Relaxed structures: Fm-3m Pt(100) on P63/mmc Ru2B3(10-12)

5 cells of Pt(100) on 1 of Ru2B3(10-12), with [011] along [1-210]; the film is strained by +4.5% and −1.4% in the plane and −2.7% along its normal. The learned potential PET-MAD placed the film on the substrate, for up to three pairs of terminations. DFT then relaxed up to 6 Å on each side of the interface, with the rest of the substrate held and the rest of the film rigid, and the same atoms of each slab alone.

The interface (30 B, 30 Pt and 20 Ru atoms), relaxed in r2SCAN+rVV10:
80
Lattice="2.907 0 0 0 13.7178 0 0 0 35.84" pbc="T T F"
B 1.455 3.064 6.874
Ru 0.001 4.537 7.123
B 0.001 9.296 7.301
B 1.453 10.103 7.444
Ru 1.454 0.979 7.646
B 0.002 2.499 7.662
B 0.006 6.49 7.942
Ru 1.456 8.044 8.298
Ru 1.456 11.953 8.562
B 0.002 13.524 8.667
B 0 3.847 9.064
Ru 1.455 5.47 9.344
B 1.455 9.973 9.326
B 0.001 11.009 9.831
Ru 2.907 1.817 9.857
B 1.454 3.428 10.111
B 1.455 7.383 10.345
Ru 0.001 8.981 10.645
Ru 2.907 12.919 10.883
B 1.453 0.806 11.132
B 1.453 4.762 11.39
Ru 0 6.366 11.659
B 0 10.895 11.669
Ru 1.454 2.733 12.182
B 1.454 11.927 12.163
B 0 4.338 12.451
B 0 8.286 12.697
Ru 1.454 9.896 12.974
Ru 1.453 0.112 13.18
B 0 1.739 13.447
B 0 5.69 13.739
Ru 1.454 7.28 14.001
B 1.453 11.801 13.997
Ru 0 3.669 14.523
B 0 12.823 14.453
B 1.453 5.286 14.834
B 1.453 9.172 15.067
Ru 0 10.814 15.291
Ru 0 1.017 15.454
B 1.453 2.638 15.797
B 1.453 6.61 16.172
Ru 0 8.215 16.333
B 2.907 12.734 16.28
B 1.453 13.706 16.721
Ru 1.453 4.547 16.858
B 2.907 6.284 17.346
B 0 10.051 17.42
Ru 1.453 11.794 17.531
Ru 1.453 1.782 17.729
B 2.907 3.359 17.965
Pt 2.906 7.803 19.018
Pt 2.907 5.145 19.197
Pt 2.907 13.401 19.318
Pt 2.907 10.44 19.415
Pt 2.907 2.448 19.815
Pt 1.453 6.517 21.19
Pt 1.453 9.165 21.297
Pt 1.453 11.931 21.299
Pt 1.453 0.898 21.45
Pt 1.453 3.865 21.515
Pt 2.906 7.854 23.234
Pt 2.906 2.356 23.311
Pt 2.906 5.182 23.312
Pt 2.906 10.57 23.259
Pt 2.906 13.285 23.306
Pt 1.453 0.996 25.181
Pt 1.453 3.74 25.181
Pt 1.453 6.483 25.181
Pt 1.453 9.227 25.181
Pt 1.453 11.97 25.181
Pt 0.002 2.367 27.09
Pt 0.002 5.11 27.09
Pt 0.002 7.854 27.09
Pt 0.002 10.598 27.09
Pt 0.002 13.341 27.09
Pt 1.456 0.997 28.953
Pt 1.456 3.74 28.953
Pt 1.456 6.484 28.953
Pt 1.456 9.227 28.953
Pt 1.456 11.971 28.953

The slab of P63/mmc Ru2B3(10-12) alone (30 B and 20 Ru atoms), relaxed in r2SCAN+rVV10:
50
Lattice="2.907 0 0 0 13.7178 0 0 0 24" pbc="T T F"
B 1.455 3.064 6.512
Ru 0.001 4.537 6.762
B 0.001 9.296 6.939
B 1.453 10.103 7.082
Ru 1.454 0.979 7.285
B 0.002 2.499 7.3
B 0.006 6.49 7.58
Ru 1.456 8.044 7.936
Ru 1.456 11.953 8.2
B 0.002 13.524 8.306
B 0 3.847 8.703
Ru 1.455 5.47 8.982
B 1.455 9.973 8.965
Ru 2.907 1.817 9.496
B 0.001 11.009 9.47
B 1.454 3.428 9.75
B 1.455 7.383 9.984
Ru 0.001 8.981 10.283
Ru 2.907 12.919 10.521
B 1.453 0.806 10.771
B 1.453 4.762 11.028
Ru 0 6.366 11.297
B 0 10.895 11.307
Ru 1.454 2.733 11.82
B 1.454 11.927 11.801
B 0 4.338 12.089
B 0 8.286 12.335
Ru 1.454 9.899 12.602
Ru 1.454 0.116 12.835
B 0 1.728 13.117
B 0 5.679 13.369
Ru 1.454 7.271 13.607
B 1.454 11.816 13.633
B 0 12.824 14.138
Ru 0 3.655 14.165
B 1.454 5.27 14.459
B 1.454 9.178 14.661
Ru 0 10.797 14.88
Ru 0 0.985 15.138
B 1.454 2.629 15.44
B 1.454 6.651 15.777
Ru 0 8.205 15.917
B 0 12.712 16.008
Ru 1.453 4.608 16.516
B 1.453 13.67 16.546
B 0 6.19 16.667
B 2.907 10.086 16.912
Ru 1.453 11.627 17.174
Ru 1.454 1.933 17.34
B 0 3.318 17.566

The strained slab of Fm-3m Pt(100) alone (30 Pt atoms), relaxed in r2SCAN+rVV10:
30
Lattice="2.907 0 0 0 13.7178 0 0 0 23.04" pbc="T T F"
Pt 0.001 2.373 6.813
Pt 0.001 5.117 6.813
Pt 0.001 7.86 6.813
Pt 0.001 10.604 6.813
Pt 0.001 13.348 6.813
Pt 1.454 1.001 8.675
Pt 1.454 3.745 8.675
Pt 1.454 6.489 8.674
Pt 1.454 9.232 8.674
Pt 1.454 11.976 8.674
Pt 2.906 2.373 10.57
Pt 2.906 5.117 10.57
Pt 2.906 7.86 10.57
Pt 2.906 10.604 10.57
Pt 2.906 13.347 10.57
Pt 1.453 1.001 12.473
Pt 1.453 3.745 12.473
Pt 1.453 6.488 12.473
Pt 1.453 9.232 12.473
Pt 1.453 11.975 12.473
Pt 0.002 2.372 14.381
Pt 0.002 5.115 14.381
Pt 0.002 7.859 14.381
Pt 0.002 10.603 14.381
Pt 0.002 13.346 14.381
Pt 1.456 1.002 16.244
Pt 1.456 3.745 16.244
Pt 1.456 6.489 16.244
Pt 1.456 9.232 16.244
Pt 1.456 11.976 16.244

The interface (30 B, 30 Pt and 20 Ru atoms), relaxed in r2SCAN+rVV10:
80
Lattice="2.907 0 0 0 13.7178 0 0 0 35.84" pbc="T T F"
Ru 2.906 11.203 6.882
B 1.451 12.821 6.978
B 1.456 3.016 7.331
Ru 0.002 4.475 7.606
B 2.907 9.169 7.622
B 1.454 10.075 7.939
Ru 1.457 0.858 8.029
B 0.002 2.412 8.103
B 0.005 6.465 8.414
Ru 1.454 8.061 8.753
Ru 1.452 12.003 9.097
B 0 13.646 9.323
B 0 3.826 9.543
Ru 1.455 5.465 9.826
B 1.453 9.962 9.837
B 2.906 10.99 10.338
Ru 0.001 1.826 10.371
B 1.454 3.426 10.604
B 1.455 7.371 10.841
Ru 2.907 8.972 11.137
Ru 2.907 12.913 11.387
B 1.454 0.825 11.645
B 1.454 4.76 11.887
Ru 0 6.364 12.156
B 0 10.889 12.175
Ru 1.454 2.733 12.686
B 1.454 11.927 12.667
B 0 4.326 12.972
B 0 8.283 13.187
Ru 1.453 9.894 13.447
Ru 1.453 0.139 13.711
B 0 1.744 14.063
B 0 5.663 14.222
Ru 1.454 7.259 14.448
B 1.453 11.837 14.481
B 2.907 12.878 14.989
Ru 0 3.665 15.059
B 1.454 5.244 15.28
B 1.453 9.183 15.488
Ru 2.907 10.814 15.726
Ru 2.907 1.05 16.138
B 1.453 6.595 16.562
Ru 0 8.186 16.699
B 1.453 2.508 16.844
B 2.906 12.731 16.792
Ru 1.453 4.614 17.301
B 1.453 13.694 17.442
B 0 6.249 17.651
B 2.907 9.936 17.819
Ru 1.453 11.632 17.903
Pt 2.907 2.569 18.533
Pt 2.906 13.612 19.227
Pt 2.905 7.81 19.365
Pt 0 5.146 19.48
Pt 2.906 10.428 19.79
Pt 1.452 1.074 21.194
Pt 1.452 3.662 21.264
Pt 1.453 6.418 21.415
Pt 1.452 12.092 21.36
Pt 1.453 9.104 21.55
Pt 2.906 2.325 23.223
Pt 2.906 5.024 23.289
Pt 2.906 10.607 23.307
Pt 2.906 13.361 23.269
Pt 2.906 7.764 23.356
Pt 1.452 0.95 25.189
Pt 1.452 3.693 25.189
Pt 1.452 6.437 25.189
Pt 1.452 9.18 25.189
Pt 1.452 11.924 25.189
Pt 0.001 2.32 27.097
Pt 0.001 5.064 27.097
Pt 0.001 7.807 27.097
Pt 0.001 10.551 27.097
Pt 0.001 13.295 27.097
Pt 1.456 0.95 28.96
Pt 1.456 3.694 28.96
Pt 1.456 6.437 28.96
Pt 1.456 9.181 28.96
Pt 1.456 11.925 28.96

The slab of P63/mmc Ru2B3(10-12) alone (30 B and 20 Ru atoms), relaxed in r2SCAN+rVV10:
50
Lattice="2.907 0 0 0 13.7178 0 0 0 25.6" pbc="T T F"
Ru 2.906 11.203 7.26
B 1.451 12.821 7.357
B 1.456 3.016 7.709
Ru 0.002 4.475 7.985
B 2.907 9.169 8.001
B 1.454 10.075 8.318
Ru 1.457 0.858 8.407
B 0.002 2.412 8.482
B 0.005 6.465 8.792
Ru 1.454 8.061 9.131
Ru 1.452 12.003 9.476
B 0 13.646 9.701
B 0 3.826 9.922
Ru 1.455 5.465 10.204
B 1.453 9.962 10.215
Ru 0.001 1.826 10.75
B 2.906 10.99 10.716
B 1.454 3.426 10.983
B 1.455 7.371 11.219
Ru 2.907 8.972 11.516
Ru 2.907 12.913 11.765
B 1.454 0.825 12.023
B 1.454 4.76 12.265
Ru 0 6.364 12.534
B 0 10.889 12.553
B 1.454 11.927 13.046
Ru 1.454 2.733 13.065
B 0 4.338 13.336
B 0 8.28 13.586
Ru 1.454 9.896 13.841
Ru 1.453 0.126 14.085
B 0 1.714 14.371
B 0 5.664 14.613
Ru 1.454 7.26 14.858
B 1.453 11.831 14.876
Ru 0 3.623 15.383
B 0 12.856 15.384
B 1.454 5.253 15.676
B 1.454 9.184 15.898
Ru 0 10.809 16.119
Ru 0 1.047 16.462
B 1.453 2.629 16.791
B 1.454 6.644 17.093
Ru 0 8.214 17.164
B 2.907 12.751 17.283
Ru 1.454 4.586 17.618
B 1.453 13.647 17.608
B 0 6.069 17.886
B 2.906 10.048 18.152
Ru 1.453 11.642 18.371

The interface (30 B, 30 Pt and 20 Ru atoms), relaxed in r2SCAN+rVV10:
80
Lattice="2.907 0 0 0 13.7178 0 0 0 35.84" pbc="T T F"
B 1.454 5.777 6.881
Ru 0.001 7.178 7.023
Ru 2.906 11.227 7.265
B 1.446 12.819 7.369
B 1.455 2.902 7.712
Ru 0.002 4.451 7.898
B 2.906 9.13 7.878
Ru 1.457 0.86 8.439
B 1.453 10.099 8.364
B 0.003 2.415 8.574
B 0.002 6.45 8.911
Ru 1.454 8.098 9.243
Ru 1.452 12.01 9.495
B 0 13.65 9.733
B 2.906 3.828 9.942
Ru 1.454 5.441 10.241
B 1.453 9.982 10.245
B 2.906 11.003 10.749
Ru 0.001 1.827 10.787
B 1.454 3.42 11.024
B 1.455 7.356 11.279
Ru 2.907 8.978 11.553
Ru 2.906 12.915 11.799
B 1.454 0.811 12.059
B 1.454 4.76 12.306
Ru 0 6.364 12.575
B 0 10.889 12.594
Ru 1.458 2.72 13.087
B 1.455 11.916 13.103
B 0.003 4.331 13.341
B 0.005 8.303 13.624
Ru 1.458 9.9 13.908
Ru 1.46 0.096 14.143
B 0.006 1.71 14.379
B 0.008 5.673 14.61
Ru 1.461 7.279 14.882
B 1.463 11.79 14.978
Ru 0.011 3.63 15.377
B 0.009 12.828 15.47
B 1.463 5.253 15.627
B 1.464 9.198 16.043
Ru 0.011 10.823 16.268
Ru 0.014 1.022 16.457
B 1.467 2.611 16.706
B 1.469 6.576 16.931
Ru 0.013 8.15 17.232
B 0.019 12.755 17.329
Ru 1.471 4.501 17.601
B 1.472 0.149 17.857
B 0.017 6.052 17.898
Pt 1.476 11.936 18.611
Pt 1.476 1.99 18.778
Pt 0.03 9.698 19.387
Pt 0.04 7.007 19.694
Pt 0.025 4.282 19.752
Pt 1.567 0.126 20.82
Pt 1.483 11.203 21.258
Pt 1.483 2.751 21.432
Pt 1.495 8.499 21.48
Pt 1.491 5.664 21.598
Pt 0.037 12.573 23.157
Pt 0.034 1.464 23.253
Pt 0.044 9.879 23.322
Pt 0.04 4.226 23.35
Pt 0.04 7.092 23.362
Pt 1.493 0.188 25.2
Pt 1.493 2.931 25.2
Pt 1.493 5.675 25.2
Pt 1.493 8.418 25.2
Pt 1.493 11.162 25.2
Pt 0.041 1.558 27.108
Pt 0.041 4.302 27.108
Pt 0.041 7.045 27.108
Pt 0.041 9.789 27.108
Pt 0.041 12.533 27.108
Pt 1.496 0.188 28.971
Pt 1.496 2.932 28.971
Pt 1.496 5.675 28.971
Pt 1.496 8.419 28.971
Pt 1.496 11.162 28.971

The slab of P63/mmc Ru2B3(10-12) alone (30 B and 20 Ru atoms), relaxed in r2SCAN+rVV10:
50
Lattice="2.907 0 0 0 13.7178 0 0 0 25.6" pbc="T T F"
B 1.454 5.777 7.299
Ru 0.001 7.178 7.441
Ru 2.906 11.227 7.683
B 1.446 12.819 7.787
B 1.455 2.902 8.13
Ru 0.002 4.451 8.316
B 2.906 9.13 8.296
B 1.453 10.099 8.782
Ru 1.457 0.86 8.857
B 0.003 2.415 8.992
B 0.002 6.45 9.329
Ru 1.454 8.098 9.661
Ru 1.452 12.01 9.913
B 0 13.65 10.151
B 2.906 3.828 10.36
Ru 1.454 5.441 10.659
B 1.453 9.982 10.663
Ru 0.001 1.827 11.205
B 2.906 11.003 11.167
B 1.454 3.42 11.442
B 1.455 7.356 11.697
Ru 2.907 8.978 11.971
Ru 2.906 12.915 12.217
B 1.454 0.811 12.477
B 1.454 4.76 12.724
Ru 0 6.364 12.993
B 0 10.889 13.012
Ru 1.454 2.732 13.515
B 1.453 11.906 13.504
B 0 4.336 13.786
B 0 8.289 14.048
Ru 1.453 9.886 14.292
Ru 1.453 0.109 14.527
B 0 1.703 14.812
B 0 5.659 15.06
Ru 1.454 7.257 15.321
B 1.454 11.806 15.341
Ru 0 3.623 15.822
B 0 12.829 15.843
B 1.454 5.237 16.114
B 1.454 9.261 16.477
Ru 0 10.823 16.582
Ru 0 1.058 16.854
B 1.454 2.589 17.243
B 1.454 6.588 17.524
Ru 0 8.105 17.538
B 0 12.71 17.713
B 1.454 13.49 17.85
Ru 1.454 4.54 18.052
B 0 6.034 18.312
